Relaxed structures from a DFT study of an O vacancy near the interface of Hf0.5Zr0.5O2/SiO2 on Si(001)

They can include metastable forms and reference structures, such as a clean host or a free molecule. Learned potentials proposed many of the starting structures, and made any amorphous part.

A reaction's end (H5Hf17O129Si122Zr16, charge +1), relaxed in r2SCAN:
289
Lattice="10.8885 0 0 0 10.8885 0 1.0861 -0.355 38.0228" pbc="T T T"
O 2.87 2.742 0.125
O 8.336 8.12 0.185
Si 4.049 3.867 0.286
Si 9.476 9.279 0.269
Si 1.612 1.743 0.417
Si 2.025 7.064 0.395
Si 4.122 9.4 0.423
Si 7.222 6.977 0.498
Si 7.529 1.812 0.579
Si 9.201 3.591 0.606
Si 2.847 0.066 1.62
Si 0.26 8.164 1.553
Si 8.502 0.032 1.722
Si 5.691 2.797 1.658
Si 3.051 5.474 1.73
Si 5.654 8.206 1.744
Si 8.331 5.397 1.803
Si 0.123 2.778 1.854
Si 4.29 1.394 2.985
Si 9.803 6.809 3.008
Si 1.549 9.548 3.009
Si 1.58 4.171 3.079
Si 4.365 6.818 3.138
Si 7.052 9.585 3.054
Si 9.805 1.31 3.2
Si 6.947 4.119 3.167
Si 5.649 0.043 4.393
Si 2.949 2.755 4.388
Si 2.934 8.206 4.397
Si 8.423 8.183 4.381
Si 0.277 -0.033 4.506
Si 8.37 2.722 4.452
Si 0.236 5.506 4.452
Si 5.668 5.484 4.547
Si 1.627 1.391 5.804
Si 7.001 1.379 5.796
Si 4.271 4.099 5.816
Si 9.754 4.11 5.79
Si 1.589 6.863 5.797
Si 7.079 6.856 5.821
Si 9.754 9.517 5.809
Si 4.305 9.561 5.777
Si 8.382 0.015 7.132
Si 2.973 0.038 7.177
Si 0.236 2.749 7.151
Si 5.658 2.749 7.155
Si 2.931 5.491 7.153
Si 8.415 5.471 7.181
Si 0.226 8.179 7.179
Si 5.683 8.212 7.156
Si 4.335 1.401 8.545
Si 9.736 1.382 8.496
Si 1.584 4.136 8.517
Si 7.021 4.104 8.517
Si 4.315 6.83 8.512
Si 1.589 9.551 8.517
Si 7.047 9.568 8.529
Si 9.765 6.83 8.56
Si 11.078 0.004 9.852
Si 5.715 0.051 9.895
Si 8.369 2.731 9.874
Si 2.98 2.807 9.867
Si 5.67 5.467 9.884
Si 11.118 5.465 9.911
Si 2.969 8.203 9.876
Si 8.389 8.2 9.907
Si 1.581 1.404 11.105
Si 9.703 4.105 11.227
Si 1.607 6.844 11.243
Si 4.368 9.561 11.22
Si 7.047 1.39 11.317
Si 4.347 4.127 11.307
Si 7.01 6.833 11.252
Si 9.727 9.567 11.296
Si 2.986 0.11 12.434
Si 11.083 2.683 12.472
Si 2.99 5.54 12.633
Si 8.354 5.475 12.615
Si 5.695 8.205 12.649
Si 11.131 8.2 12.604
Si 8.352 0 12.727
Si 5.71 2.758 12.708
Si 1.558 4.069 13.749
Si 1.687 9.631 13.781
Si 4.301 1.337 13.968
Si 9.804 1.362 13.979
Si 9.748 6.842 13.955
Si 7.042 4.147 14.109
Si 4.278 6.943 14.076
Si 7.009 9.517 14.164
Si 2.645 2.537 15.107
Si 10.978 5.233 15.102
Si 0.579 0.21 15.199
Si 3.299 8.79 15.249
Si 8.789 3.019 15.27
Si 5.109 10.422 15.276
Si 5.863 5.809 15.372
Si 8.242 7.891 15.455
O 1.585 1.417 15.657
O 9.912 4.134 15.786
O 7.079 6.807 15.827
H 0.891 5.877 16.17
O 3.069 3.328 16.473
O 8.302 2.261 16.644
O 11.23 10.282 16.611
H 5.394 -0.041 16.678
O 2.507 8.653 16.72
O 5.098 5.49 16.786
O 8.934 8.2 16.931
Si 1.32 9.391 17.564
O 6.506 3.652 17.886
Si 2.61 3.408 18.011
O 10.026 6.008 17.981
Si 7.865 2.812 18.091
O 1.087 4.07 18.138
Si 5.325 4.725 18.183
Si 9.778 7.613 18.178
O 11.241 8.295 18.274
Si 10.504 4.595 18.581
O 2.578 1.959 18.692
O 9.211 3.611 18.686
O 3.842 4.233 18.694
O 2.03 10.276 18.721
O 7.399 1.627 19.055
O 5.954 5.615 19.375
Si 2.05 0.744 19.604
O 8.971 7.824 19.596
O 11.425 1.119 20.043
O 6.526 10.131 19.954
O 10.8 4.965 20.222
Si 7.448 0.559 20.253
O 9.029 0.179 20.369
H 0.721 5.459 20.423
O 2.954 0.584 20.932
Si 6.517 5.202 20.884
Si 10.205 1.029 21.072
Si 9.157 8.074 21.192
Hf 5.925 8.832 21.297
O 9.772 2.555 21.509
O 5.325 4.193 21.509
O 6.295 6.74 21.533
O 10.383 8.985 21.547
O 7.056 1.201 21.678
O 3.203 5.737 21.722
Zr 9.578 4.453 21.927
O 9.274 6.629 22.003
O 4.081 8.249 21.956
O 7.821 8.665 22.008
O 2.872 3.143 22.236
O 1.482 7.632 22.223
Si 3.925 4.371 22.251
Si 2.969 7.17 22.436
O 10.625 0.389 22.509
O 5.351 10.289 22.607
Hf 3.135 1.043 22.835
O 11.239 4.733 23.073
Zr 11.501 9.238 23.174
Zr 7.531 6.669 23.313
O 2.482 9.981 23.288
Hf 6.581 0.835 23.561
O 4.905 1.942 23.619
O 1.493 1.793 23.715
O 3.843 4.6 23.909
O 8.843 4.843 23.872
O 6.462 5.031 23.901
O 8.453 1.976 24.009
O 3.312 7.197 24.1
O 5.848 7.62 24.113
Zr 4.392 9.191 24.148
Hf 1.828 3.803 24.178
Hf 10.413 1.447 24.275
O 11.439 7.814 24.721
Zr 10.416 6.006 24.767
O 8.709 7.419 24.808
O 6.211 10.151 24.923
O 10.695 10.488 24.884
O 3.668 0.317 25.072
Zr 7.489 3.597 25.079
Hf 5.025 5.931 25.054
O 11.008 3.144 25.336
O 1.404 5.478 25.413
O 6.599 1.68 25.554
Zr 4.54 2.194 25.763
O 2.691 2.984 25.903
O 5.575 4.008 25.999
Hf 2.133 7.302 26.066
O 3.688 8.754 26.076
O 6.7 6.254 26.387
O 3.746 6.036 26.576
O 9.799 5.971 26.639
O 8.584 9.718 26.556
Hf 8.292 7.561 26.827
Zr 6.774 10.599 26.817
O 1.428 0.757 26.914
Hf 10.485 10.333 26.926
O 9.897 1.418 26.97
O 8.016 3.733 26.954
O 1.276 9.089 26.954
Zr 3.001 10.455 26.964
Hf 0.959 2.706 27.227
O 4.72 0.849 27.369
O 6.508 8.753 27.62
Zr 6.513 4.905 27.972
O 1.851 6.816 28.101
O 9.977 7.949 28.052
O 7.291 1.106 28.221
O 10.4 3.886 28.244
Hf 8.895 2.448 28.427
O 2.286 3.727 28.371
O 4.922 3.639 28.525
Zr 3.366 5.457 28.575
O 8.057 6.165 28.601
Hf 9.984 5.835 28.811
O 5.227 6.376 28.931
O 2.776 9.684 28.952
O 10.603 10.328 28.975
Zr 0.842 8.487 29.08
Zr 5.626 1.857 29.281
O 0.92 1.854 29.409
O 7.34 3.438 29.448
Hf 5.79 8.309 29.478
O 5.425 10.447 29.702
O 3.741 1.475 29.944
O 11.052 6.922 30.192
O 9.272 1.847 30.323
Hf 2.364 2.937 30.285
O 2.872 5.075 30.446
O 7.404 8.186 30.457
Hf 3.622 10.338 30.597
Zr 10.905 0.485 30.703
O 9.579 4.655 30.784
O 4.422 8.452 30.967
O 0.926 9.344 30.992
O 5.859 2.503 31.313
Zr 7.945 3.243 31.484
O 1.994 0.855 31.677
O 1.057 3.642 31.736
Si 10.594 4.487 32.024
Si 7.729 8.398 32.028
O 3.522 3.354 32.134
O 7.086 4.949 32.137
O 2.413 7.198 32.345
O 9.19 7.84 32.294
Hf 11.18 7.851 32.256
O 9.895 0.115 32.403
O 7.486 9.951 32.383
Si 4.855 2.591 32.602
Zr 2.534 5.16 32.582
O 7.807 1.7 32.706
O 11.245 5.796 32.696
O 6.515 7.595 32.848
O 3.235 9.831 32.767
Si 8.407 0.243 33.029
O 4.299 1.103 32.971
O 4.747 5.941 33.043
Si 2.783 0.47 33.078
O 9.758 3.593 33.13
Hf 4.074 7.944 33.054
Si 6.397 5.94 33.184
O 5.456 3.323 33.926
O 11.211 8.722 34.022
O 1.952 0.776 34.39
O 2.443 5.215 34.532
O 8.24 0.065 34.643
O 7.213 5.828 34.587
Si 9.992 3.437 34.8
O 3.424 7.626 34.901
O 11.519 2.878 35.124
O 8.793 2.51 35.316
O 9.659 4.915 35.348
O 9.272 7.471 35.32
O 3.494 2.557 35.391
Si 1.969 1.958 35.52
Si 5.121 2.815 35.465
Si 10.761 8.153 35.462
O 6.202 1.585 35.611
Si 8.507 6.061 35.561
Si 2.452 6.476 35.556
Si 7.812 1.253 35.658
O 11.831 6.995 35.825
O 5.449 3.83 36.696
O 10.818 9.245 36.688
O 1.883 1.279 36.986
O 2.887 5.91 37.009
O 7.892 5.997 37.06
O 8.173 0.806 37.153
H 5.854 9.616 37.233
H 10.763 3.65 37.291
O 4.124 7.91 37.964

A reaction's end (H5Hf17O129Si122Zr16, charge +1), relaxed in r2SCAN:
289
Lattice="10.8885 0 0 0 10.8885 0 1.0861 -0.355 38.0228" pbc="T T T"
O 2.844 2.746 0.121
O 8.31 8.126 0.18
Si 4.025 3.868 0.286
Si 9.454 9.282 0.268
Si 1.589 1.744 0.415
Si 2.001 7.065 0.394
Si 4.096 9.402 0.416
Si 7.199 6.982 0.499
Si 7.506 1.812 0.578
Si 9.175 3.592 0.602
Si 0.234 8.164 1.548
Si 2.822 0.067 1.614
Si 8.478 0.034 1.72
Si 5.665 2.796 1.653
Si 3.027 5.476 1.727
Si 5.627 8.209 1.738
Si 0.097 2.78 1.847
Si 8.307 5.399 1.799
Si 4.261 1.397 2.979
Si 9.776 6.812 3.003
Si 1.522 9.551 3.002
Si 7.024 9.588 3.048
Si 1.551 4.174 3.072
Si 4.338 6.823 3.132
Si 9.778 1.315 3.195
Si 6.918 4.122 3.159
Si 5.62 0.046 4.385
Si 8.34 2.726 4.441
Si 2.919 2.757 4.38
Si 0.206 5.509 4.444
Si 2.904 8.209 4.388
Si 8.393 8.185 4.373
Si 0.249 -0.031 4.497
Si 5.639 5.486 4.538
Si 1.596 1.394 5.794
Si 6.969 1.385 5.784
Si 4.24 4.103 5.805
Si 9.721 4.113 5.779
Si 1.557 6.868 5.786
Si 7.047 6.858 5.81
Si 9.722 9.521 5.798
Si 4.273 9.565 5.767
Si 8.349 0.021 7.117
Si 5.624 2.752 7.143
Si 11.089 2.751 7.136
Si 2.898 5.495 7.138
Si 5.649 8.214 7.142
Si 2.939 0.04 7.166
Si 8.381 5.473 7.169
Si 11.081 8.183 7.168
Si 4.298 1.405 8.532
Si 9.702 1.386 8.482
Si 1.547 4.141 8.497
Si 6.985 4.107 8.504
Si 4.277 6.835 8.497
Si 9.73 6.834 8.545
Si 1.554 9.554 8.507
Si 7.011 9.575 8.508
Si 11.041 0.008 9.839
Si 2.936 2.81 9.846
Si 5.677 0.05 9.877
Si 8.334 2.733 9.86
Si 5.63 5.471 9.867
Si 11.084 5.469 9.892
Si 2.932 8.204 9.865
Si 8.352 8.209 9.882
Si 1.541 1.411 11.09
Si 9.671 4.11 11.206
Si 1.567 6.847 11.231
Si 6.968 6.85 11.222
Si 4.33 9.565 11.207
Si 7.009 1.387 11.295
Si 4.296 4.133 11.281
Si 9.688 9.569 11.277
Si 2.946 0.115 12.418
Si 11.044 2.687 12.459
Si 2.946 5.541 12.622
Si 8.322 5.498 12.568
Si 5.655 8.208 12.637
Si 11.089 8.204 12.589
Si 8.311 -0.005 12.709
Si 5.656 2.757 12.665
Si 1.515 4.072 13.745
Si 1.643 9.638 13.764
Si 4.26 1.344 13.948
Si 9.703 6.849 13.937
Si 9.756 1.362 13.956
Si 6.992 4.167 14.019
Si 4.232 6.949 14.064
Si 6.971 9.515 14.157
Si 2.607 2.539 15.097
Si 10.912 5.225 15.083
Si 0.532 0.217 15.182
Si 8.697 3.029 15.191
Si 3.256 8.804 15.236
Si 5.83 5.795 15.323
Si 5.071 10.43 15.256
Si 8.2 7.883 15.454
O 1.546 1.415 15.642
O 9.821 4.128 15.713
O 7.032 6.796 15.809
H 0.804 5.867 16.166
O 8.086 2.295 16.526
O 3.047 3.312 16.465
O 11.176 10.285 16.592
H 5.35 -0.032 16.66
O 5.091 5.397 16.728
O 2.47 8.68 16.712
O 8.879 8.178 16.938
Si 1.266 9.397 17.549
Si 7.823 2.79 18.031
Si 2.54 3.422 17.991
O 9.965 5.986 17.984
O 6.424 3.602 18.067
O 1.024 4.051 18.064
Si 5.251 4.716 18.169
Si 9.746 7.583 18.172
O 11.195 8.292 18.249
O 9.187 3.545 18.525
Si 10.459 4.571 18.607
O 2.549 1.974 18.689
O 3.769 4.257 18.683
O 1.952 10.293 18.718
O 7.519 1.533 18.98
O 5.826 5.707 19.327
Si 1.966 0.773 19.577
O 8.95 7.828 19.609
O 11.305 1.176 19.929
O 6.569 10.216 20.066
O 10.698 4.824 20.191
Si 7.392 0.711 20.34
Si 6.713 5.303 20.659
O 8.925 0.353 20.779
O 2.817 0.613 20.946
Si 10.313 1.054 21.171
Si 9.204 8.053 21.196
Hf 6.02 8.829 21.319
H 5.804 3.131 21.547
O 5.378 4.027 21.477
O 6.428 6.698 21.505
O 10.442 8.946 21.539
O 6.77 1.534 21.604
O 3.476 5.763 21.704
Zr 9.918 4.55 21.905
O 10.075 2.496 21.964
O 9.31 6.612 22.017
O 4.187 8.272 21.973
O 7.893 8.646 22.055
O 2.871 3.156 22.218
O 1.612 7.628 22.197
Si 3.944 4.336 22.278
O 10.982 0.292 22.439
Si 3.095 7.166 22.427
O 5.461 10.294 22.615
Hf 3.134 1.033 22.847
Zr 0.712 9.192 23.149
O 11.422 4.879 23.158
O 2.586 9.957 23.328
Zr 7.624 6.673 23.37
Hf 6.58 0.891 23.575
O 4.896 1.973 23.628
O 1.596 1.824 23.801
O 6.516 5.02 23.839
O 3.891 4.577 23.92
O 8.926 4.873 23.923
O 8.42 1.932 23.993
Hf 10.449 1.52 24.072
O 3.398 7.177 24.1
O 5.927 7.627 24.102
Zr 4.473 9.206 24.169
Hf 1.894 3.819 24.27
O 11.516 7.8 24.722
O 10.668 10.591 24.826
Zr 10.458 6.006 24.861
O 8.784 7.446 24.853
O 6.261 10.176 24.933
Hf 5.089 5.935 25.045
O 3.728 0.343 25.105
Zr 7.548 3.614 25.068
O 11.004 3.13 25.309
O 1.44 5.464 25.546
O 6.601 1.694 25.564
Zr 4.57 2.21 25.834
O 2.725 3.012 25.978
O 5.631 4.032 25.956
Hf 2.2 7.312 26.082
O 3.744 8.766 26.083
O 6.753 6.257 26.359
O 3.818 6.037 26.571
O 8.64 9.73 26.597
O 9.808 5.969 26.707
Zr 6.83 10.607 26.831
O 1.472 0.781 26.916
Hf 8.326 7.578 26.874
O 1.292 9.104 26.936
Hf 10.543 10.417 26.874
O 8.034 3.734 26.958
Zr 3.031 10.46 26.977
O 9.943 1.462 27.074
Hf 0.94 2.716 27.248
O 4.751 0.835 27.402
O 6.537 8.76 27.629
Zr 6.521 4.903 27.952
O 1.944 6.874 28.118
O 9.977 7.909 28.127
O 7.311 1.117 28.235
O 10.403 3.908 28.283
O 4.932 3.593 28.433
O 2.261 3.746 28.405
Hf 8.899 2.479 28.47
Zr 3.376 5.453 28.577
O 8.032 6.172 28.621
Hf 9.96 5.839 28.879
O 5.243 6.361 28.928
O 10.623 10.326 28.947
O 2.784 9.705 28.96
Zr 0.845 8.495 29.08
Zr 5.635 1.853 29.287
O 0.917 1.854 29.414
O 7.318 3.454 29.466
Hf 5.791 8.299 29.48
O 5.441 10.448 29.72
O 3.746 1.482 29.948
O 11.106 6.902 30.21
Hf 2.359 2.932 30.301
O 9.269 1.866 30.355
O 2.945 5.057 30.461
O 7.398 8.179 30.465
Hf 3.638 10.346 30.604
Zr 10.899 0.474 30.692
O 9.553 4.681 30.809
O 4.423 8.449 30.966
O 0.906 9.347 30.991
O 5.839 2.521 31.321
Zr 7.925 3.246 31.508
O 1.984 0.858 31.674
O 1.042 3.674 31.719
Si 10.578 4.502 32.041
Si 7.723 8.393 32.035
O 7.076 4.954 32.149
O 3.485 3.332 32.173
O 2.406 7.198 32.343
O 9.186 7.831 32.288
Hf 11.177 7.853 32.261
O 9.885 0.113 32.396
O 7.48 9.946 32.387
Si 4.837 2.585 32.612
Zr 2.523 5.161 32.584
O 7.785 1.692 32.712
O 11.23 5.803 32.725
O 3.218 9.825 32.762
O 6.507 7.596 32.857
Si 8.401 0.239 33.03
O 4.296 1.085 32.964
O 4.736 5.942 33.05
Si 2.771 0.467 33.075
O 9.747 3.591 33.135
Hf 4.065 7.944 33.056
Si 6.385 5.943 33.195
O 5.447 3.317 33.931
O 11.199 8.729 34.024
O 1.94 0.774 34.386
O 2.439 5.215 34.532
O 8.235 0.061 34.644
O 7.198 5.828 34.596
Si 9.98 3.436 34.807
O 3.412 7.629 34.901
O 11.508 2.877 35.122
O 8.779 2.507 35.316
O 9.26 7.47 35.318
O 3.483 2.548 35.389
O 9.645 4.914 35.352
Si 1.957 1.954 35.518
Si 5.11 2.809 35.469
Si 10.748 8.155 35.462
O 6.19 1.578 35.612
Si 8.495 6.061 35.566
Si 2.441 6.476 35.556
Si 7.801 1.248 35.658
O 11.819 6.996 35.82
O 5.434 3.828 36.696
O 10.802 9.246 36.687
O 1.864 1.275 36.981
O 2.87 5.908 37.009
O 7.875 5.997 37.061
O 8.16 0.8 37.152
H 5.827 9.617 37.224
H 10.736 3.648 37.285
O 4.097 7.913 37.959

A reaction's end (H5Hf17O129Si122Zr16, charge +1), relaxed in r2SCAN:
289
Lattice="10.8885 0 0 0 10.8885 0 1.0861 -0.355 38.0228" pbc="T T T"
O 2.86 2.735 0.118
O 8.328 8.114 0.184
Si 4.036 3.863 0.288
Si 9.465 9.277 0.274
Si 1.6 1.738 0.415
Si 2.013 7.059 0.394
Si 4.112 9.393 0.421
Si 7.211 6.975 0.504
Si 7.516 1.808 0.58
Si 9.189 3.585 0.606
Si 2.835 0.059 1.615
Si 0.249 8.158 1.552
Si 8.489 0.027 1.723
Si 5.678 2.791 1.658
Si 3.038 5.468 1.729
Si 5.642 8.201 1.746
Si 8.32 5.391 1.803
Si 0.112 2.772 1.852
Si 4.278 1.386 2.982
Si 9.794 6.802 3.006
Si 1.54 9.541 3.007
Si 1.569 4.163 3.077
Si 4.355 6.81 3.136
Si 7.042 9.578 3.054
Si 9.795 1.303 3.198
Si 6.936 4.111 3.165
Si 5.638 0.035 4.391
Si 2.938 2.746 4.386
Si 8.36 2.713 4.447
Si 0.225 5.497 4.449
Si 2.924 8.197 4.393
Si 8.413 8.174 4.378
Si 0.267 -0.042 4.502
Si 5.657 5.475 4.544
Si 1.617 1.38 5.8
Si 6.992 1.37 5.791
Si 4.262 4.088 5.813
Si 9.744 4.098 5.785
Si 7.069 6.845 5.816
Si 1.58 6.853 5.792
Si 9.745 9.505 5.805
Si 4.296 9.55 5.773
Si 8.372 0.004 7.126
Si 0.225 2.737 7.145
Si 5.649 2.736 7.15
Si 2.921 5.48 7.148
Si 2.963 0.026 7.172
Si 8.405 5.457 7.175
Si 0.217 8.167 7.174
Si 5.673 8.2 7.15
Si 4.327 1.386 8.539
Si 9.728 1.367 8.489
Si 1.574 4.123 8.508
Si 7.011 4.09 8.511
Si 4.306 6.818 8.507
Si 1.582 9.536 8.512
Si 7.039 9.555 8.521
Si 9.758 6.814 8.551
Si 11.071 -0.012 9.844
Si 5.705 0.033 9.889
Si 8.359 2.714 9.866
Si 2.969 2.792 9.854
Si 5.659 5.452 9.876
Si 11.111 5.45 9.905
Si 2.962 8.19 9.873
Si 8.381 8.183 9.893
Si 1.577 1.387 11.094
Si 9.697 4.086 11.215
Si 1.602 6.827 11.238
Si 7.002 6.819 11.237
Si 4.362 9.546 11.221
Si 7.038 1.372 11.307
Si 4.331 4.112 11.295
Si 9.722 9.544 11.281
Si 2.981 0.101 12.433
Si 11.08 2.663 12.458
Si 2.979 5.521 12.631
Si 8.346 5.459 12.593
Si 5.69 8.182 12.645
Si 11.126 8.181 12.597
Si 8.347 -0.026 12.707
Si 5.691 2.741 12.69
Si 1.545 4.048 13.744
Si 1.684 9.614 13.773
Si 9.744 6.813 13.938
Si 4.29 1.332 13.972
Si 9.803 1.329 13.951
Si 7.024 4.132 14.072
Si 4.275 6.917 14.077
Si 7.01 9.497 14.152
Si 2.632 2.534 15.12
Si 10.945 5.187 15.098
Si 0.577 0.192 15.193
Si 8.748 2.973 15.213
Si 3.308 8.779 15.232
Si 5.114 10.41 15.26
Si 5.864 5.78 15.371
Si 8.246 7.863 15.432
O 1.579 1.4 15.658
O 9.865 4.081 15.735
O 7.077 6.787 15.808
H 0.848 5.818 16.18
O 8.195 2.183 16.545
O 3.033 3.345 16.481
O 11.229 10.258 16.603
H 5.395 -0.066 16.667
O 2.532 8.656 16.711
O 5.138 5.447 16.801
O 8.955 8.156 16.902
Si 1.326 9.364 17.546
O 6.425 3.508 17.906
Si 7.824 2.711 18.02
Si 2.575 3.417 18.026
O 9.992 5.937 17.97
Si 9.81 7.54 18.128
O 1.041 4.013 18.166
Si 5.325 4.661 18.192
O 11.266 8.234 18.227
O 9.16 3.503 18.563
Si 10.447 4.528 18.642
O 2.619 1.943 18.673
O 3.823 4.241 18.706
O 2.006 10.255 18.723
O 7.436 1.499 19.001
O 6.035 5.533 19.365
Si 2.044 0.744 19.568
O 9.015 7.818 19.559
O 11.403 1.162 19.955
O 6.573 10.076 20.026
O 10.598 4.824 20.231
Si 7.457 0.541 20.279
O 9.038 0.171 20.477
O 2.9 0.585 20.934
Si 6.554 5.219 20.898
Si 10.297 0.963 21.08
Si 9.274 8.174 21.101
Hf 5.934 8.794 21.353
O 10.516 9.057 21.444
O 5.391 4.185 21.529
O 6.268 6.733 21.538
O 7.037 1.234 21.673
O 3.279 5.759 21.722
O 9.916 2.405 21.812
Zr 9.721 4.385 21.872
O 4.04 8.283 21.909
O 9.731 6.746 21.997
H 10.74 6.836 22.037
O 7.928 8.537 21.979
O 2.923 3.159 22.222
Si 3.974 4.385 22.244
O 1.437 7.556 22.276
Si 2.971 7.174 22.426
O 10.865 0.301 22.452
O 5.392 10.28 22.63
Hf 3.148 1.074 22.818
O 11.284 4.768 23.113
Zr 11.538 9.276 23.198
Zr 7.584 6.663 23.316
O 2.509 9.968 23.312
Hf 6.578 0.872 23.577
O 4.906 1.962 23.625
O 1.546 1.841 23.712
O 3.872 4.623 23.907
O 8.867 4.926 23.872
O 6.482 5.062 23.888
O 8.415 2.012 24.017
Hf 10.415 1.545 24.071
O 3.336 7.232 24.093
O 5.891 7.644 24.055
Hf 1.873 3.841 24.19
Zr 4.406 9.224 24.178
O 11.435 7.845 24.749
Zr 10.421 6.011 24.822
O 8.719 7.451 24.807
O 10.648 10.621 24.833
O 6.226 10.179 24.944
Hf 5.045 5.967 25.044
O 3.683 0.332 25.079
Zr 7.505 3.636 25.082
O 10.995 3.135 25.299
O 1.417 5.495 25.451
O 6.595 1.711 25.575
Zr 4.547 2.222 25.787
O 2.696 3.014 25.913
O 5.586 4.045 25.977
Hf 2.146 7.332 26.076
O 3.71 8.773 26.097
O 6.702 6.293 26.375
O 3.762 6.057 26.564
O 8.615 9.754 26.573
O 9.775 5.983 26.666
Hf 8.295 7.597 26.844
Zr 6.805 10.636 26.835
O 1.451 0.796 26.916
O 1.269 9.131 26.941
Hf 10.512 10.432 26.892
O 8.01 3.766 26.964
Zr 3.011 10.48 26.983
O 9.923 1.48 27.075
Hf 0.927 2.735 27.215
O 4.722 0.871 27.38
O 6.528 8.784 27.629
Zr 6.499 4.934 27.965
O 1.875 6.865 28.099
O 9.96 7.931 28.091
O 7.293 1.146 28.239
O 10.396 3.933 28.263
O 2.262 3.748 28.372
Hf 8.888 2.508 28.471
O 4.91 3.647 28.485
Zr 3.352 5.471 28.568
O 8.022 6.199 28.609
Hf 9.95 5.864 28.854
O 5.211 6.396 28.924
O 2.763 9.713 28.961
O 10.595 10.341 28.953
Zr 11.71 8.514 29.077
Zr 5.617 1.887 29.285
O 0.898 1.874 29.415
O 7.31 3.481 29.468
Hf 5.781 8.325 29.478
O 5.42 10.465 29.7
O 3.73 1.498 29.942
O 11.067 6.933 30.202
Hf 2.343 2.953 30.284
O 9.255 1.883 30.353
O 2.884 5.085 30.442
O 7.386 8.194 30.468
Hf 3.622 10.361 30.602
Zr 10.887 0.496 30.697
O 9.55 4.69 30.798
O 4.417 8.473 30.968
O 0.893 9.365 30.989
O 5.836 2.527 31.319
Zr 7.918 3.263 31.509
O 1.973 0.872 31.672
O 1.036 3.675 31.725
Si 10.572 4.512 32.033
Si 7.712 8.412 32.037
O 3.492 3.363 32.144
O 7.068 4.972 32.149
O 2.398 7.216 32.34
O 9.175 7.853 32.295
Hf 11.165 7.87 32.261
O 9.876 0.131 32.398
O 7.468 9.966 32.383
Si 4.829 2.603 32.606
Zr 2.515 5.178 32.579
O 7.78 1.712 32.717
O 11.224 5.817 32.71
O 3.209 9.843 32.762
O 6.498 7.615 32.862
Si 8.391 0.256 33.031
O 4.279 1.109 32.96
O 4.729 5.959 33.046
Si 2.759 0.483 33.074
O 9.74 3.607 33.132
Hf 4.056 7.96 33.058
Si 6.377 5.96 33.197
O 5.437 3.331 33.929
O 11.194 8.737 34.027
O 1.93 0.787 34.386
O 2.43 5.226 34.526
O 8.229 0.071 34.644
O 7.192 5.842 34.597
Si 9.976 3.446 34.805
O 3.404 7.638 34.902
O 11.504 2.888 35.124
O 8.777 2.516 35.317
O 9.255 7.479 35.322
O 3.478 2.561 35.389
O 9.641 4.924 35.351
Si 1.952 1.965 35.521
Si 5.106 2.819 35.468
Si 10.745 8.161 35.466
O 6.187 1.588 35.607
Si 8.491 6.07 35.569
Si 2.436 6.483 35.556
Si 7.798 1.258 35.66
O 11.814 7 35.821
O 5.435 3.833 36.697
O 10.805 9.249 36.693
O 1.868 1.281 36.983
O 2.871 5.911 37.005
O 7.876 6 37.065
O 8.158 0.807 37.152
H 5.846 9.607 37.23
H 10.748 3.644 37.29
O 4.116 7.902 37.962
